Relaxed point defects in In8SbAs7 (F-43m)

Each is one defect in a periodic cell, named by the atoms that it adds and removes. Nearby atoms may have rearranged, and its site needn't be the most stable one. Unless it was free, the lattice is the bulk crystal's, which may come from another functional.

Mo in place of one In atom (As28In31MoSb4, charge +3), loosely relaxed in HSE06:
64
Lattice="0 12.2778 0 -12.2778 0 0 0 0 12.2778" pbc="T T T"
As -3.08 3.046 0.019
As -0.005 6.153 0.01
As -9.232 9.198 0.019
As -6.126 12.274 0.011
Sb -12.095 0.184 0.147
As -9.386 2.892 0.135
In -4.612 1.521 1.542
In -1.557 4.628 1.48
In -10.759 7.668 1.542
In -7.65 10.722 1.48
In -7.709 4.571 1.643
In -4.54 7.739 1.576
In -1.568 10.712 1.612
Mo -10.656 1.623 1.673
As -9.315 0.07 2.953
As -12.209 2.964 2.954
As -3.082 0 3.067
As -6.124 3.063 3.065
As -3.066 6.124 3.066
As -9.217 6.155 3.065
As -6.155 9.212 3.066
As -0.001 9.198 3.066
In -7.736 1.634 4.54
In -10.646 4.544 4.54
In -1.554 1.483 4.625
In -4.607 4.615 4.609
In -7.664 7.672 4.61
In -1.604 7.728 4.56
In -10.796 10.726 4.626
In -4.551 10.674 4.559
As -3.058 3.073 6.125
As -6.142 6.136 6.135
Sb -0.004 6.111 6.106
As -9.205 9.221 6.126
Sb -6.168 12.275 6.104
As -9.222 3.057 6.15
As -3.08 9.2 6.153
As -0.007 12.272 6.151
In -10.755 1.524 7.657
In -4.556 1.582 7.706
In -7.67 4.609 7.657
In -1.586 4.561 7.725
In -10.697 7.724 7.707
In -4.617 7.662 7.668
In -7.717 10.694 7.725
In -1.543 10.736 7.666
As -9.229 0.014 9.203
As -12.266 3.05 9.203
As -6.16 3.066 9.217
As -9.212 6.119 9.217
As -3.065 6.149 9.205
As -6.13 9.214 9.205
As -0.01 9.219 9.218
As -3.06 12.269 9.218
In -7.634 1.463 10.719
In -1.601 1.621 10.674
In -10.816 4.644 10.719
In -4.54 4.553 10.665
In -7.725 7.739 10.665
In -1.534 7.673 10.737
In -10.658 10.679 10.674
In -4.605 10.744 10.737
Sb -6.16 6.119 12.263
As -3.041 9.238 12.266

Mo in place of one In atom (As28In31MoSb4, charge -1, atomic moments summing to 1.8 μB), relaxed in HSE06:
64
Lattice="0 12.2778 0 -12.2778 0 0 0 0 12.2778" pbc="T T T"
As -3.081 3.053 0.004
Sb -6.148 6.131 0.006
As -0.005 6.119 0.003
As -9.227 9.198 0.005
As -6.161 12.274 0.003
Sb -12.123 0.156 0.143
In -4.626 1.518 1.537
In -1.513 4.563 1.533
In -10.761 7.653 1.537
In -7.717 10.766 1.533
Mo -10.555 1.723 1.627
In -7.756 4.522 1.569
In -4.536 7.743 1.561
In -1.539 10.74 1.572
As -9.362 0.044 3.014
As -12.234 2.917 3.012
As -3.07 0.003 3.061
As -6.156 3.059 3.063
As -9.22 6.123 3.063
As -3.07 6.117 3.057
As -12.276 9.208 3.061
As -6.161 9.209 3.057
In -7.775 1.574 4.519
In -10.705 4.504 4.518
In -1.587 7.719 4.54
In -4.56 10.693 4.539
In -1.554 1.52 4.628
In -4.628 4.6 4.603
In -7.679 7.652 4.603
In -10.76 10.724 4.629
Sb -6.156 0.005 6.129
As -9.218 3.061 6.148
As -3.079 3.086 6.131
Sb -12.273 6.123 6.129
As -6.146 6.133 6.135
As -9.194 9.2 6.131
As -3.075 9.204 6.137
As -0.012 12.267 6.145
In -10.761 1.518 7.669
In -4.539 1.6 7.721
In -7.672 4.607 7.668
In -1.602 4.552 7.729
In -10.679 7.74 7.721
In -4.616 7.664 7.667
In -7.727 10.677 7.729
In -1.536 10.743 7.678
As -3.061 -0.001 9.232
As -6.141 3.068 9.202
As -0.005 3.063 9.2
As -9.211 6.138 9.202
As -3.072 6.149 9.211
As -6.13 9.207 9.211
As -0.002 9.218 9.232
As -9.217 12.274 9.2
In -7.668 1.519 10.719
In -1.547 1.578 10.728
In -10.76 4.612 10.718
In -4.553 4.553 10.686
In -7.726 7.726 10.687
In -10.701 10.732 10.727
In -1.537 7.662 10.757
In -4.617 10.743 10.757
As -9.24 3.039 12.222
As -3.037 9.242 12.269

Mo in place of one In atom (As28In31MoSb4, charge -3), relaxed in HSE06:
64
Lattice="0 12.2778 0 -12.2778 0 0 0 0 12.2778" pbc="T T T"
As -9.255 3.023 0.043
As -3.083 3.047 0.01
Sb -6.15 6.129 0.026
As -0.025 6.1 0.016
As -9.232 9.196 0.009
As -6.179 12.253 0.016
Sb -12.135 0.143 0.15
In -4.638 1.512 1.533
In -10.766 7.64 1.533
In -1.554 10.725 1.546
Mo -10.617 1.662 1.575
In -7.757 4.521 1.603
In -1.496 4.514 1.59
In -4.531 7.748 1.573
In -7.765 10.783 1.589
As -9.376 0.148 2.974
As -12.129 2.905 2.974
As -3.066 0.006 3.054
As -6.148 3.055 3.089
As -9.222 6.131 3.089
As -3.067 6.125 3.057
As -12.273 9.212 3.054
As -6.154 9.212 3.057
In -7.779 1.557 4.538
In -10.72 4.501 4.539
In -1.575 7.72 4.536
In -4.557 10.704 4.536
In -1.512 1.548 4.584
In -4.62 4.608 4.61
In -7.67 7.659 4.61
In -10.731 10.765 4.585
As -3.066 3.086 6.122
As -6.154 6.125 6.15
As -9.192 9.212 6.123
As -3.075 9.203 6.132
As -0.013 12.266 6.141
Sb -6.151 0 6.157
As -9.214 3.064 6.172
Sb -0.001 6.127 6.158
In -10.768 1.51 7.684
In -4.539 1.615 7.723
In -7.679 4.599 7.69
In -10.664 7.739 7.724
In -4.616 7.662 7.666
In -1.537 10.743 7.677
In -1.609 4.533 7.753
In -7.744 10.67 7.753
As -0.02 3.044 9.224
As -6.159 3.056 9.224
As -9.223 6.119 9.224
As -3.09 6.135 9.219
As -6.143 9.188 9.219
As -0.011 9.191 9.216
As -9.234 12.259 9.224
As -3.089 12.268 9.216
In -1.568 1.521 10.742
In -4.562 4.537 10.706
In -7.742 7.716 10.705
In -10.757 10.711 10.742
In -7.708 1.524 10.769
In -10.755 4.569 10.769
In -1.539 7.639 10.76
In -4.64 10.739 10.76
As -3.053 9.226 12.245

W in place of one In atom (As28In31Sb4W, charge +3), relaxed in r2SCAN+rVV10:
64
Lattice="0 12.2778 0 -12.2778 0 0 0 0 12.2778" pbc="T T T"
As -3.085 3.046 0.024
As -0.005 6.151 0.005
As -9.231 9.193 0.025
As -6.126 12.273 0.006
Sb -12.127 0.152 0.123
As -9.368 2.911 0.131
In -4.617 1.518 1.546
In -1.559 4.631 1.479
In -10.762 7.662 1.544
In -7.647 10.72 1.481
In -7.708 4.573 1.639
In -4.535 7.744 1.581
In -1.586 10.694 1.614
W -10.659 1.619 1.664
As -9.313 0.072 2.964
As -12.207 2.966 2.964
As -3.085 0.001 3.067
As -6.121 3.068 3.066
As -3.067 6.124 3.068
As -9.213 6.159 3.068
As -6.155 9.212 3.069
As -0.001 9.195 3.066
In -7.731 1.641 4.545
In -10.642 4.549 4.545
In -1.56 1.48 4.634
In -4.609 4.62 4.61
In -7.66 7.67 4.611
In -1.609 7.734 4.557
In -10.799 10.719 4.632
In -4.547 10.671 4.558
As -3.062 3.079 6.127
As -6.139 6.14 6.137
Sb -0.007 6.116 6.11
As -9.201 9.218 6.127
Sb -6.165 12.274 6.109
As -9.221 3.06 6.155
As -3.083 9.196 6.155
As -0.009 12.269 6.156
In -10.755 1.523 7.657
In -4.55 1.587 7.714
In -7.664 4.615 7.653
In -1.589 4.558 7.73
In -10.692 7.728 7.715
In -4.616 7.662 7.669
In -7.721 10.69 7.729
In -1.547 10.731 7.663
As -9.227 0.014 9.202
As -12.264 3.051 9.201
As -6.159 3.074 9.215
As -9.205 6.12 9.215
As -3.066 6.15 9.202
As -6.129 9.213 9.201
As -0.012 9.22 9.217
As -3.059 12.267 9.216
In -7.632 1.468 10.715
In -1.61 1.628 10.669
In -10.81 4.645 10.715
In -4.531 4.552 10.662
In -7.726 7.748 10.661
In -1.534 7.67 10.731
In -10.649 10.669 10.669
In -4.609 10.745 10.73
Sb -6.154 6.125 12.257
As -3.048 9.231 12.255

W in place of one In atom (As28In31Sb4W, charge +1, atomic moments summing to 1.7 μB), loosely relaxed in r2SCAN+rVV10:
64
Lattice="0 12.2778 0 -12.2778 0 0 0 0 12.2778" pbc="T T T"
As -3.085 3.056 0.007
Sb -6.154 6.125 -0.001
As -0.003 6.141 -0.001
As -9.222 9.194 0.007
As -6.139 12.275 -0.001
Sb -12.169 0.108 0.082
As -9.32 2.959 0.094
In -4.619 1.525 1.538
In -1.538 4.602 1.496
In -10.754 7.662 1.538
In -7.677 10.741 1.496
In -7.745 4.535 1.598
In -4.548 7.732 1.581
In -1.571 10.709 1.583
W -10.668 1.611 1.654
As -9.283 0.069 2.992
As -12.21 2.996 2.993
As -3.077 0.001 3.062
As -6.13 3.073 3.068
As -9.206 6.15 3.067
As -3.062 6.123 3.064
As -6.156 9.217 3.065
As -0.001 9.203 3.062
In -7.739 1.618 4.538
In -10.661 4.54 4.538
In -1.595 7.731 4.547
In -4.548 10.684 4.547
In -1.541 1.508 4.606
In -4.609 4.611 4.604
In -7.669 7.671 4.606
In -10.771 10.738 4.605
Sb -6.149 0.005 6.12
As -3.065 3.07 6.125
Sb -12.274 6.129 6.122
As -6.138 6.141 6.136
As -9.209 9.216 6.126
As -3.077 9.202 6.144
As -0.003 12.276 6.141
As -9.21 3.069 6.155
In -10.75 1.529 7.663
In -4.553 1.592 7.733
In -7.665 4.614 7.667
In -1.59 4.556 7.722
In -10.686 7.727 7.733
In -4.611 7.668 7.67
In -7.721 10.69 7.722
In -1.537 10.742 7.658
As -9.217 0.001 9.197
As -6.163 3.068 9.222
As 0 3.061 9.198
As -9.211 6.116 9.222
As -3.072 6.143 9.206
As -6.136 9.206 9.206
As -0.011 9.221 9.218
As -3.058 12.267 9.218
In -7.683 1.5 10.746
In -1.585 1.602 10.694
In -10.779 4.596 10.746
In -4.551 4.551 10.682
In -7.728 7.728 10.681
In -1.535 7.668 10.74
In -10.675 10.694 10.694
In -4.611 10.744 10.74
As -3.055 9.224 12.267

W in place of one In atom (As28In31Sb4W, charge -1, atomic moments summing to 1.7 μB), loosely relaxed in r2SCAN+rVV10:
64
Lattice="0 12.2778 0 -12.2778 0 0 0 0 12.2778" pbc="T T T"
As -3.082 3.055 0.008
As -0.016 6.112 0.012
As -9.225 9.196 0.007
As -6.168 12.264 0.011
Sb -12.143 0.135 0.131
In -4.627 1.514 1.532
In -1.513 4.555 1.547
In -10.765 7.652 1.533
In -7.725 10.765 1.545
W -10.581 1.697 1.588
In -7.742 4.538 1.591
In -4.537 7.743 1.566
In -1.56 10.718 1.577
As -9.375 0.096 2.982
As -12.183 2.903 2.982
As -3.068 0.009 3.062
As -6.139 3.066 3.069
As -9.214 6.14 3.07
As -3.069 6.121 3.057
As -12.269 9.211 3.062
As -6.159 9.211 3.057
In -7.767 1.589 4.513
In -10.69 4.511 4.514
In -1.588 7.726 4.536
In -4.553 10.689 4.536
In -1.544 1.534 4.622
In -4.623 4.617 4.613
In -7.662 7.656 4.613
In -10.744 10.735 4.623
Sb -6.153 0.009 6.128
As -9.215 3.062 6.148
As -3.08 3.095 6.133
Sb -12.27 6.125 6.128
As -9.183 9.198 6.134
As -3.07 9.207 6.138
As -0.014 12.265 6.138
As -6.15 6.128 6.152
In -10.763 1.517 7.659
In -4.54 1.613 7.726
In -7.678 4.6 7.675
In -1.604 4.554 7.735
In -10.667 7.739 7.725
In -4.61 7.669 7.663
In -7.725 10.676 7.735
In -1.536 10.745 7.682
As -6.154 3.068 9.211
As -0.005 3.059 9.2
As -9.211 6.125 9.21
As -3.077 6.149 9.213
As -6.129 9.203 9.213
As -0.005 9.207 9.223
As -9.221 12.274 9.2
As -3.072 12.275 9.224
In -7.67 1.51 10.728
In -1.566 1.58 10.714
In -4.548 4.545 10.681
In -10.77 4.61 10.728
In -7.734 7.73 10.679
In -10.7 10.712 10.712
In -1.536 7.657 10.754
In -4.622 10.743 10.755
As -9.251 3.029 12.273
Sb -6.148 6.132 12.273
As -3.048 9.23 12.257

W in place of one In atom (As28In31Sb4W, charge -3), relaxed in r2SCAN+rVV10:
64
Lattice="0 12.2778 0 -12.2778 0 0 0 0 12.2778" pbc="T T T"
As -6.105 0.015 0.002
As -3.043 3.095 0.005
As -12.264 6.174 0.004
As -9.183 9.234 0.005
As -3.059 9.22 0.009
Sb -0.008 12.267 0.01
In -4.582 1.552 1.538
In -1.511 4.631 1.542
In -10.727 7.696 1.54
In -7.648 10.768 1.541
In -10.68 1.597 1.585
In -7.732 4.547 1.605
In -4.545 7.732 1.592
In -1.599 10.68 1.621
As -3.061 0.011 3.085
As -6.108 3.09 3.077
As -0.011 3.06 3.083
As -3.087 6.119 3.09
As -9.187 6.171 3.078
As -12.27 9.215 3.087
As -6.159 9.191 3.087
As -9.22 12.267 3.084
In -7.716 1.592 4.539
In -10.685 4.561 4.539
In -1.533 1.522 4.635
In -1.596 7.725 4.558
In -10.757 10.744 4.635
In -4.55 10.681 4.553
In -4.662 4.656 4.696
In -7.621 7.617 4.697
As -9.184 3.093 6.125
As -3.065 3.072 6.133
As -9.207 9.213 6.132
As -12.269 0.01 6.158
Sb -0.023 6.111 6.163
As -3.097 9.182 6.194
Sb -6.164 12.251 6.161
As -5.95 6.328 6.364
In -7.618 4.661 7.64
W -4.515 7.766 7.634
In -10.724 1.557 7.668
In -4.541 1.582 7.724
In -10.695 7.737 7.726
In -1.528 10.752 7.69
In -1.688 4.59 7.794
In -7.691 10.594 7.792
As -3.262 6.31 9.086
As -5.974 9.018 9.084
As -9.173 0.014 9.181
As -12.267 3.106 9.182
As -6.137 3.074 9.208
As -9.204 6.141 9.21
As -0.011 9.202 9.239
As -3.077 12.267 9.24
In -7.654 1.527 10.75
In -1.566 1.611 10.676
In -4.517 4.57 10.656
In -1.592 7.63 10.728
In -7.706 7.758 10.659
In -10.665 10.711 10.674
In -4.65 10.685 10.726
In -10.753 4.623 10.751
As -9.199 3.079 12.265
Sb -6.143 6.132 12.271

W in place of one In atom (As28In31Sb4W, atomic moments summing to 2.4 μB), loosely relaxed in r2SCAN+rVV10:
64
Lattice="0 12.2778 0 -12.2778 0 0 0 0 12.2778" pbc="T T T"
As -9.277 3.001 0.03
As -3.08 3.057 0.009
As -0.005 6.126 0
As -9.222 9.199 0.009
As -6.154 12.274 0
Sb -12.15 0.129 0.11
In -4.62 1.52 1.536
In -1.515 4.575 1.524
In -10.758 7.659 1.535
In -7.703 10.764 1.524
W -10.615 1.664 1.628
In -7.741 4.538 1.585
In -4.542 7.738 1.575
In -1.558 10.722 1.568
As -9.342 0.067 3.002
As -12.212 2.937 3.002
As -3.071 0.001 3.062
As -6.139 3.066 3.068
As -9.212 6.14 3.068
As -3.065 6.118 3.058
As -6.161 9.215 3.059
As -0.001 9.207 3.062
In -7.762 1.596 4.524
In -10.683 4.518 4.523
In -1.595 7.727 4.541
In -4.552 10.684 4.541
In -1.551 1.522 4.619
In -4.616 4.61 4.606
In -7.669 7.664 4.607
In -10.758 10.728 4.618
Sb -6.151 0.008 6.122
As -3.08 3.081 6.136
Sb -12.27 6.128 6.122
As -6.143 6.136 6.141
As -9.199 9.2 6.135
As -3.074 9.205 6.142
As -0.01 12.269 6.138
As -9.214 3.065 6.152
In -10.757 1.521 7.661
In -4.549 1.599 7.732
In -7.67 4.609 7.668
In -1.594 4.556 7.725
In -10.679 7.73 7.733
In -4.611 7.668 7.668
In -7.722 10.685 7.724
In -1.535 10.744 7.672
As -9.217 -0.001 9.199
As -6.155 3.072 9.213
As -0.003 3.061 9.199
As -9.208 6.124 9.213
As -3.074 6.144 9.21
As -6.134 9.205 9.21
As -0.007 9.216 9.224
As -3.063 12.272 9.223
In -7.675 1.518 10.731
In -1.571 1.589 10.709
In -4.549 4.547 10.684
In -10.762 4.603 10.731
In -7.731 7.73 10.684
In -1.535 7.663 10.746
In -10.689 10.709 10.708
In -4.616 10.744 10.746
Sb -6.147 6.132 12.275
As -3.054 9.226 12.263

W in place of one In atom (As28In31Sb4W, charge +2, atomic moments summing to 0.9 μB), relaxed in r2SCAN+rVV10:
64
Lattice="0 12.2778 0 -12.2778 0 0 0 0 12.2778" pbc="T T T"
As -3.086 3.053 0.017
As -0.005 6.15 0.003
As -9.225 9.193 0.016
As -6.129 12.273 0.003
Sb -12.136 0.142 0.075
As -9.357 2.923 0.079
In -4.616 1.522 1.541
In -1.546 4.616 1.485
In -10.758 7.665 1.541
In -7.662 10.732 1.485
W -10.653 1.625 1.648
In -7.728 4.553 1.627
In -4.537 7.742 1.581
In -1.569 10.711 1.597
As -9.309 0.077 2.985
As -12.201 2.971 2.984
As -6.129 3.065 3.068
As -3.063 6.12 3.067
As -9.216 6.151 3.069
As -6.16 9.215 3.066
As -0.004 9.198 3.064
As -3.081 12.276 3.064
In -7.74 1.623 4.544
In -10.66 4.541 4.545
In -1.552 1.496 4.615
In -4.611 4.612 4.607
In -7.668 7.669 4.608
In -1.602 7.73 4.555
In -10.783 10.726 4.616
In -4.549 10.677 4.553
Sb -6.159 -0.001 6.118
As -3.063 3.072 6.128
As -6.139 6.14 6.136
Sb -0.002 6.123 6.122
As -9.207 9.216 6.129
As -3.081 9.199 6.149
As -0.003 12.276 6.143
As -9.215 3.066 6.157
In -10.752 1.527 7.662
In -4.553 1.588 7.724
In -7.662 4.616 7.666
In -1.593 4.559 7.729
In -10.69 7.726 7.727
In -4.614 7.663 7.67
In -7.719 10.686 7.728
In -1.539 10.739 7.657
As -9.225 0.003 9.201
As -12.277 3.053 9.201
As -6.157 3.071 9.221
As -9.207 6.121 9.222
As -3.071 6.148 9.208
As -6.13 9.207 9.208
As -0.009 9.224 9.216
As -3.055 12.27 9.214
In -7.651 1.478 10.727
In -1.597 1.611 10.692
In -10.801 4.627 10.727
In -4.537 4.55 10.68
In -7.727 7.741 10.68
In -1.53 7.672 10.732
In -10.667 10.683 10.691
In -4.607 10.748 10.731
Sb -6.159 6.119 12.265
As -3.046 9.233 12.258

W in place of one In atom (As28In31Sb4W, charge +3), loosely relaxed in HSE06:
64
Lattice="0 12.2778 0 -12.2778 0 0 0 0 12.2778" pbc="T T T"
As -3.082 3.048 0.018
As -0.003 6.156 0.01
As -9.23 9.196 0.018
As -6.123 12.276 0.01
Sb -12.111 0.167 0.134
As -9.385 2.894 0.146
In -4.611 1.521 1.543
In -1.56 4.632 1.472
In -10.758 7.668 1.543
In -7.646 10.719 1.473
In -7.706 4.574 1.645
In -4.545 7.735 1.576
In -1.579 10.702 1.617
W -10.669 1.61 1.66
As -9.321 0.086 2.948
As -12.193 2.958 2.948
As -3.083 0 3.067
As -6.121 3.065 3.065
As -3.066 6.123 3.066
As -9.215 6.158 3.066
As -6.156 9.213 3.066
As -0.001 9.197 3.066
In -7.728 1.643 4.547
In -10.638 4.552 4.548
In -1.556 1.475 4.63
In -4.605 4.615 4.61
In -7.664 7.674 4.611
In -1.606 7.728 4.559
In -10.804 10.723 4.629
In -4.552 10.674 4.559
As -3.057 3.071 6.124
As -6.141 6.137 6.136
Sb -0.006 6.113 6.107
As -9.208 9.222 6.124
Sb -6.167 12.274 6.106
As -9.22 3.059 6.155
As -3.078 9.201 6.153
As -0.007 12.272 6.155
In -10.754 1.525 7.659
In -4.556 1.58 7.708
In -7.667 4.612 7.662
In -1.587 4.56 7.724
In -10.699 7.722 7.708
In -4.615 7.664 7.668
In -7.719 10.693 7.724
In -1.544 10.735 7.669
As -9.227 0.013 9.201
As -12.266 3.051 9.201
As -6.158 3.067 9.217
As -9.211 6.121 9.217
As -3.065 6.148 9.204
As -6.131 9.214 9.203
As -0.009 9.22 9.219
As -3.059 12.27 9.219
In -7.631 1.459 10.715
In -1.604 1.628 10.673
In -10.82 4.647 10.715
In -4.54 4.555 10.668
In -7.724 7.739 10.668
In -1.536 7.674 10.736
In -10.65 10.674 10.673
In -4.604 10.743 10.736
Sb -6.158 6.121 12.261
As -3.045 9.234 12.267

W in place of one In atom (As28In31Sb4W, charge +2, atomic moments summing to 0.9 μB), relaxed in HSE06:
64
Lattice="0 12.2778 0 -12.2778 0 0 0 0 12.2778" pbc="T T T"
As -3.083 3.056 0.013
As -0.004 6.153 0.003
As -9.223 9.196 0.013
As -6.126 12.275 0.003
Sb -12.123 0.156 0.083
As -9.37 2.909 0.081
In -4.611 1.524 1.539
In -1.546 4.618 1.48
In -10.755 7.669 1.538
In -7.66 10.732 1.48
W -10.657 1.622 1.648
In -7.728 4.553 1.633
In -4.545 7.734 1.578
In -1.562 10.718 1.598
As -9.316 0.084 2.979
As -12.193 2.964 2.98
As -6.129 3.062 3.067
As -3.062 6.12 3.067
As -9.219 6.151 3.068
As -6.159 9.216 3.067
As -0.003 9.201 3.063
As -3.079 12.276 3.063
In -7.742 1.624 4.545
In -10.656 4.539 4.546
In -1.549 1.491 4.613
In -4.609 4.609 4.607
In -7.67 7.67 4.608
In -1.598 7.726 4.556
In -10.788 10.729 4.614
In -4.554 10.681 4.555
Sb -6.16 0.001 6.114
As -3.061 3.067 6.124
As -6.14 6.139 6.136
Sb -0.001 6.12 6.117
As -9.212 9.217 6.124
As -3.077 9.203 6.147
As -0.003 12.276 6.145
As -9.214 3.066 6.158
In -10.751 1.528 7.665
In -4.557 1.583 7.719
In -7.664 4.614 7.672
In -1.593 4.56 7.722
In -10.694 7.722 7.721
In -4.612 7.666 7.67
In -7.718 10.687 7.721
In -1.538 10.741 7.664
As -9.223 0.001 9.199
As -6.157 3.066 9.22
As -0.001 3.056 9.2
As -9.212 6.122 9.222
As -3.071 6.146 9.209
As -6.133 9.208 9.208
As -0.004 9.224 9.219
As -3.056 12.274 9.218
In -7.652 1.472 10.726
In -1.59 1.612 10.697
In -10.807 4.626 10.727
In -4.546 4.552 10.684
In -7.725 7.733 10.684
In -1.534 7.676 10.735
In -10.667 10.69 10.698
In -4.603 10.745 10.734
Sb -6.162 6.116 12.271
As -3.044 9.234 12.269

W in place of one In atom (As28In31Sb4W, atomic moments summing to 2.5 μB), relaxed in HSE06:
64
Lattice="0 12.2778 0 -12.2778 0 0 0 0 12.2778" pbc="T T T"
As -9.269 3.01 0.007
As -3.075 3.056 0.006
Sb -6.148 6.131 0
As -0.004 6.128 0.003
As -9.223 9.204 0.007
As -6.15 12.275 0.002
Sb -12.144 0.135 0.125
In -4.617 1.524 1.536
In -1.512 4.571 1.526
In -10.755 7.662 1.536
In -7.708 10.768 1.526
W -10.608 1.672 1.617
In -7.744 4.535 1.578
In -4.547 7.733 1.573
In -1.547 10.732 1.566
As -9.352 0.06 3.002
As -12.219 2.927 3.002
As -3.071 -0.001 3.063
As -6.145 3.065 3.068
As -9.213 6.133 3.067
As -3.064 6.117 3.057
As -6.162 9.216 3.057
As -0.002 9.208 3.062
In -7.768 1.587 4.519
In -10.691 4.512 4.519
In -1.591 7.721 4.542
In -4.558 10.688 4.543
In -1.547 1.519 4.618
In -4.615 4.606 4.604
In -7.674 7.665 4.604
In -10.761 10.732 4.618
Sb -6.154 0.009 6.118
As -9.215 3.064 6.146
As -3.079 3.075 6.136
Sb -12.27 6.125 6.118
As -6.144 6.135 6.138
As -9.205 9.2 6.136
As -3.072 9.206 6.14
As -0.01 12.269 6.144
In -10.755 1.524 7.665
In -4.554 1.592 7.727
In -7.674 4.605 7.668
In -1.59 4.558 7.719
In -10.688 7.724 7.727
In -4.61 7.669 7.667
In -7.721 10.689 7.718
In -1.535 10.743 7.677
As -3.062 -0.001 9.226
As -6.151 3.069 9.211
As -0.004 3.062 9.202
As -9.209 6.128 9.211
As -3.072 6.144 9.21
As -6.136 9.207 9.21
As -0.002 9.218 9.227
As -9.216 12.276 9.202
In -7.672 1.516 10.731
In -1.556 1.58 10.721
In -4.552 4.549 10.69
In -10.763 4.606 10.73
In -7.73 7.727 10.69
In -1.535 7.668 10.749
In -10.698 10.723 10.721
In -4.612 10.743 10.749
As -3.051 9.228 12.273

W in place of one In atom (As28In31Sb4W, charge -1, atomic moments summing to 1.8 μB), loosely relaxed in HSE06:
64
Lattice="0 12.2778 0 -12.2778 0 0 0 0 12.2778" pbc="T T T"
As -3.082 3.054 0.005
As -0.014 6.118 0.01
As -9.226 9.196 0.003
As -6.161 12.265 0.01
Sb -12.143 0.135 0.138
In -4.624 1.516 1.534
In -1.513 4.555 1.539
In -10.762 7.655 1.534
In -7.725 10.765 1.538
W -10.571 1.707 1.586
In -7.74 4.54 1.592
In -4.541 7.739 1.565
In -1.556 10.722 1.576
As -9.374 0.09 2.984
As -12.188 2.904 2.984
As -3.07 0.006 3.062
As -6.14 3.065 3.069
As -9.215 6.139 3.07
As -3.068 6.118 3.057
As -12.273 9.209 3.062
As -6.163 9.212 3.057
In -7.767 1.588 4.515
In -10.691 4.511 4.517
In -1.587 7.721 4.539
In -4.558 10.691 4.538
In -1.543 1.528 4.621
In -4.621 4.612 4.613
In -7.667 7.658 4.613
In -10.751 10.736 4.622
Sb -6.156 0.008 6.127
As -9.215 3.062 6.149
As -3.078 3.09 6.133
Sb -12.271 6.122 6.127
As -6.148 6.131 6.148
As -9.189 9.201 6.133
As -3.072 9.206 6.137
As -0.013 12.267 6.143
In -10.76 1.519 7.664
In -4.544 1.608 7.724
In -7.677 4.602 7.673
In -1.602 4.555 7.732
In -10.672 7.735 7.722
In -4.61 7.668 7.666
In -7.724 10.678 7.732
In -1.536 10.743 7.682
As -3.068 0 9.225
As -6.154 3.068 9.21
As -0.007 3.06 9.201
As -9.211 6.125 9.21
As -3.076 6.148 9.213
As -6.131 9.203 9.213
As -0.002 9.21 9.225
As -9.219 12.273 9.2
In -7.668 1.507 10.727
In -1.558 1.576 10.721
In -4.552 4.547 10.684
In -10.773 4.612 10.727
In -7.732 7.727 10.682
In -10.704 10.72 10.72
In -1.537 7.661 10.752
In -4.618 10.742 10.753
As -9.242 3.038 12.262
Sb -6.15 6.13 12.274
As -3.049 9.229 12.261

W in place of one In atom (As28In31Sb4W, charge -3), relaxed in HSE06:
64
Lattice="0 12.2778 0 -12.2778 0 0 0 0 12.2778" pbc="T T T"
As -9.253 3.025 0.034
Sb -6.155 6.124 0.012
As -0.031 6.104 0.005
As -6.175 12.248 0.005
Sb -12.139 0.138 0.141
In -4.637 1.512 1.518
W -10.618 1.661 1.535
In -10.767 7.642 1.518
In -1.562 10.717 1.54
In -7.755 4.524 1.607
In -1.495 4.508 1.578
In -4.533 7.746 1.559
In -7.77 10.783 1.578
As -9.389 0.171 2.946
As -12.108 2.89 2.947
As -3.068 0.008 3.042
As -3.066 6.124 3.039
As -12.272 9.211 3.042
As -6.154 9.213 3.039
As -6.144 3.053 3.08
As -9.226 6.136 3.08
In -7.78 1.559 4.526
In -10.72 4.5 4.526
In -1.58 7.721 4.522
In -4.558 10.7 4.522
In -1.511 1.55 4.569
In -4.619 4.613 4.596
In -7.666 7.661 4.596
In -10.73 10.769 4.568
Sb -6.151 -0.001 6.142
As -3.066 3.091 6.108
As -6.155 6.124 6.138
Sb -0.002 6.129 6.141
As -9.188 9.213 6.107
As -3.077 9.203 6.12
As -0.012 12.267 6.126
As -9.216 3.063 6.157
In -10.769 1.51 7.67
In -4.541 1.617 7.706
In -1.61 4.538 7.74
In -7.682 4.597 7.675
In -10.662 7.738 7.706
In -4.617 7.662 7.654
In -7.742 10.669 7.739
In -1.536 10.743 7.662
As -0.025 3.041 9.208
As -6.166 3.052 9.21
As -9.227 6.113 9.21
As -3.094 6.134 9.207
As -6.145 9.185 9.207
As -0.011 9.187 9.198
As -9.237 12.254 9.208
As -3.091 12.268 9.197
In -1.576 1.522 10.727
In -4.567 4.533 10.689
In -1.541 7.639 10.743
In -7.746 7.711 10.689
In -10.757 10.703 10.727
In -4.64 10.738 10.743
In -7.707 1.508 10.755
In -10.771 4.572 10.755
As -3.056 9.223 12.227
As -3.086 3.048 12.272
As -9.23 9.192 12.272
